Relaxed surfaces of Zr3Ta2SiB8 (P-6m2)

Miller indices refer to the conventional cell with roughly a = 3.2 Å, c = 17.5 Å. A slab's termination, or an adsorbate's site, needn't be the most stable one. Unless it was free, the lattice is the bulk crystal's, which may come from another functional.

A (0001) slab (16 B, 2 Si, 4 Ta and 6 Zr atoms), relaxed in r2SCAN with the first 12 atoms held:
28
Lattice="3.1638 0 0 0 5.4799 0 0 0 30.6882" pbc="T T F"
B 1.582 0.913 12.644
B 0 1.827 12.646
B 0 3.653 12.644
B 1.582 4.567 12.646
Zr 0 0 14.424
Zr 1.582 2.74 14.424
B 1.582 0.913 16.204
B 0 1.827 16.202
B 0 3.653 16.204
B 1.582 4.567 16.202
Zr 0 0 17.98
Zr 1.582 2.74 17.98
Ta 0 0 7.548
Ta 1.582 2.74 7.548
B 1.582 0.914 9.071
B 0 1.826 9.071
B 0 3.654 9.071
B 1.582 4.567 9.07
Zr 0 0 10.857
Zr 1.582 2.74 10.857
B 1.582 4.547 19.74
B 1.582 0.931 19.772
B 0 1.846 19.773
B 0 3.638 19.777
Ta 0 0.006 21.235
Ta 1.582 2.77 21.44
Si 1.582 4.834 23.282
Si 0 1.249 23.567

A (10-15) slab (40 B, 5 Si, 10 Ta and 15 Zr atoms), relaxed in r2SCAN with the first 23 atoms held:
70
Lattice="3.1638 0 0 1.5819 22.247 0 0 0 24.4523" pbc="T T F"
B 1.582 10.158 10.364
B 3.164 14.658 10.403
B 1.582 19.15 10.436
B 1.582 1.403 10.476
B 1.582 9.052 11.818
B 3.164 13.535 11.844
B 1.582 0.259 11.9
Si 3.164 4.656 11.859
B 1.582 18.024 11.875
Ta 3.164 2.081 12.165
Zr 3.164 11.009 12.188
Zr 1.582 15.498 12.219
Zr 3.164 19.987 12.25
Ta 1.582 6.668 12.273
B 3.164 8.471 12.523
B 1.582 12.971 12.562
B 3.164 17.463 12.595
B 1.582 21.963 12.635
Si 1.582 2.968 14.018
B 3.164 7.365 13.976
B 1.582 11.847 14.002
B 3.164 16.336 14.033
B 1.582 20.819 14.059
Si 3.162 8.013 7.348
B 1.582 12.462 7.611
B 1.582 3.703 7.689
B 3.164 17.008 7.672
B 1.582 21.471 7.703
Zr 1.582 1.097 7.93
Ta 3.164 5.379 7.902
Zr 3.164 14.392 7.891
Zr 1.582 18.878 7.901
Ta 1.581 10.087 8.042
B 3.163 11.873 8.065
B 3.164 3.065 8.193
B 1.582 16.39 8.179
B 3.164 20.864 8.21
B 3.164 1.934 9.708
Si 1.583 6.313 9.685
B 3.163 10.743 9.677
B 1.582 15.217 9.67
B 3.164 19.701 9.699
Ta 1.583 3.723 10.019
Ta 3.164 8.362 10.116
Zr 1.582 12.692 10.068
Zr 3.164 17.175 10.096
Zr 1.582 21.666 10.129
Ta 1.582 0.39 14.348
Zr 1.582 9.324 14.308
Zr 3.164 13.808 14.336
Ta 3.163 5.021 14.382
Zr 1.582 18.291 14.395
B 1.582 6.786 14.704
B 3.164 11.283 14.735
B 3.164 20.3 14.711
B 1.582 15.755 14.758
B 1.582 5.643 16.245
B 3.164 10.104 16.227
B 1.582 14.563 16.245
Ta 1.582 20.76 16.375
Ta 1.581 3.307 16.472
Zr 3.164 7.614 16.503
Zr 1.582 12.088 16.532
Zr 3.164 16.529 16.548
Si 3.164 1.089 16.585
B 3.164 4.976 16.693
B 1.582 9.49 16.732
B 3.164 19.044 16.725
B 3.164 13.962 16.763
B 1.582 18.431 16.926

A (1 1 -2 10) slab (72 B, 9 Si, 18 Ta and 27 Zr atoms), relaxed in r2SCAN:
126
Lattice="5.4799 0 0 0 23.6113 0 0 0 24.517" pbc="T T F"
Si 4.594 7.574 7.428
Zr 5.469 19.347 7.538
Zr 5.458 0.474 7.559
Zr 5.477 14.604 7.6
B 0.824 21.747 7.643
B 4.625 21.746 7.641
B 0.833 2.922 7.721
B 4.602 2.925 7.709
B 0.837 12.193 7.693
B 4.645 12.201 7.698
B 0.83 16.993 7.661
B 4.635 16.993 7.661
Ta 5.433 5.036 7.819
Ta 5.43 9.988 7.881
Si 2.58 6.463 8.394
B 1.789 1.748 8.611
B 3.642 1.765 8.625
B 1.835 11.108 8.607
B 3.636 11.137 8.63
B 1.817 15.882 8.611
B 3.651 15.879 8.609
Zr 2.731 18.255 8.633
B 1.806 20.63 8.589
B 3.646 20.628 8.586
Zr 2.72 22.996 8.638
Ta 2.707 3.92 8.661
Zr 2.738 13.527 8.705
Ta 2.781 8.951 8.953
B 0.901 19.586 9.837
B 4.557 19.584 9.835
B 0.889 0.717 9.86
B 4.542 0.705 9.851
Ta 5.461 2.927 9.916
B 0.903 14.844 9.884
B 4.565 14.847 9.886
Zr 5.472 17.216 9.933
Zr 5.463 21.956 9.92
Si 4.508 5.382 10.042
Ta 5.474 7.86 10.043
B 0.9 10.102 9.974
B 4.57 10.122 10.001
Zr 5.477 12.49 9.992
Ta 2.707 1.862 10.921
Zr 2.734 16.153 11.042
B 1.824 18.535 11.012
B 3.638 18.537 11.016
Zr 2.727 20.897 11.013
B 1.807 23.264 11.009
B 3.631 23.274 11.023
Si 1.845 4.383 11.116
B 1.813 9.063 11.128
B 3.653 9.064 11.126
Zr 2.732 11.431 11.116
B 1.828 13.799 11.073
B 3.641 13.802 11.076
Ta 2.717 6.85 11.253
Ta 5.459 0.844 12.115
B 0.913 17.496 12.224
B 4.553 17.496 12.226
Zr 5.472 19.866 12.209
B 4.545 22.239 12.22
B 0.9 22.253 12.225
Si 4.428 3.327 12.258
B 0.9 8.012 12.292
B 4.545 8.025 12.297
Zr 5.472 10.399 12.308
B 0.913 12.768 12.293
B 4.553 12.769 12.291
Zr 5.476 15.132 12.258
Ta 5.459 5.809 12.402
Ta 2.717 23.415 13.264
Si 1.845 2.271 13.401
B 1.828 16.466 13.444
B 3.641 16.463 13.441
Zr 2.732 18.834 13.401
B 1.813 21.202 13.389
B 3.653 21.2 13.391
B 1.807 7.001 13.508
B 3.631 6.991 13.494
Zr 2.727 9.368 13.504
B 1.824 11.73 13.505
B 3.638 11.728 13.501
Zr 2.734 14.111 13.475
Ta 2.707 4.791 13.596
Si 4.508 1.272 14.475
Zr 5.477 17.775 14.525
B 4.57 20.142 14.516
B 0.9 20.163 14.543
Ta 5.474 22.405 14.474
Ta 5.461 3.726 14.601
Zr 5.463 8.309 14.597
Zr 5.472 13.049 14.584
B 0.903 15.42 14.633
B 4.565 15.418 14.631
B 0.889 5.936 14.657
B 4.542 5.949 14.666
B 0.901 10.678 14.68
B 4.557 10.68 14.682
Ta 2.781 21.313 15.564
Zr 2.738 16.737 15.812
Ta 2.707 2.734 15.856
B 1.789 4.906 15.906
B 3.642 4.888 15.892
Zr 2.72 7.269 15.879
B 1.806 9.635 15.928
B 3.646 9.637 15.931
Zr 2.731 12.01 15.884
B 1.817 14.383 15.906
B 3.651 14.385 15.908
B 3.636 19.128 15.887
B 1.835 19.157 15.91
Si 2.58 0.19 16.123
Ta 5.43 20.277 16.636
Ta 5.433 1.618 16.698
B 0.833 3.732 16.796
B 4.602 3.728 16.808
B 0.837 18.072 16.824
B 4.645 18.064 16.819
B 0.824 8.517 16.874
B 4.625 8.519 16.876
B 0.83 13.272 16.856
B 4.635 13.271 16.856
Zr 5.477 15.661 16.917
Zr 5.458 6.18 16.958
Zr 5.469 10.918 16.979
Si 4.594 22.69 17.089

A (10-13) slab (40 B, 5 Si, 10 Ta and 15 Zr atoms), relaxed in r2SCAN with the first 31 atoms held:
70
Lattice="3.1638 0 0 1.5819 19.3601 0 0 0 28.8636" pbc="T T F"
B 1.582 17.869 11.783
B 1.582 13.873 11.926
Zr 3.164 15.87 11.854
Ta 3.164 3.942 12.313
B 1.582 2.107 12.461
Zr 1.582 11.487 12.825
B 3.164 13.483 12.752
B 3.164 9.497 12.901
B 3.164 1.741 13.298
B 1.582 17.092 13.436
Zr 3.164 19.09 13.364
B 1.582 9.088 13.717
Si 1.582 5.221 13.921
Ta 3.164 7.274 13.876
Zr 1.582 14.707 14.335
B 3.164 16.706 14.264
B 3.164 12.709 14.407
Ta 1.582 2.779 14.794
B 3.164 0.944 14.942
B 1.582 12.32 15.233
Zr 3.164 10.324 15.306
B 1.582 8.334 15.381
B 1.582 0.578 15.779
Zr 1.582 17.926 15.845
B 3.164 15.929 15.917
B 3.164 7.924 16.198
Si 3.164 4.057 16.402
Ta 1.582 6.111 16.356
B 1.582 15.542 16.744
Zr 3.164 13.543 16.816
B 1.582 11.546 16.888
B 1.582 4.241 7.752
B 3.164 4.065 8.245
Zr 1.582 1.959 8.363
B 3.164 0.106 8.601
B 3.164 19.022 9.246
Zr 1.582 17.028 9.349
B 3.164 15.157 9.542
Ta 1.582 4.966 9.82
B 3.164 3.21 9.963
B 1.582 14.674 10.184
Zr 3.164 12.687 10.35
B 1.582 10.738 10.485
B 1.582 2.856 10.786
Zr 3.164 0.877 10.912
B 3.164 18.234 10.94
B 3.164 10.26 11.038
Si 3.163 6.483 11.265
Ta 1.582 8.566 11.433
Ta 3.163 1.571 17.247
B 3.163 19.097 17.435
B 3.164 11.167 17.732
Zr 1.582 9.166 17.757
B 3.163 7.2 17.899
Zr 3.164 16.691 18.327
B 1.581 18.773 18.263
B 1.582 14.734 18.476
B 1.582 6.794 18.711
Si 1.581 2.901 18.838
Ta 3.164 4.989 18.794
B 3.164 14.259 19.124
Zr 1.582 12.368 19.313
B 3.164 10.369 19.447
Ta 1.58 0.518 19.671
B 1.582 9.882 20.081
Zr 3.164 8.009 20.279
B 1.581 6.047 20.462
B 3.163 5.503 21.052
Ta 1.58 3.827 21.182
Si 3.162 1.736 21.352
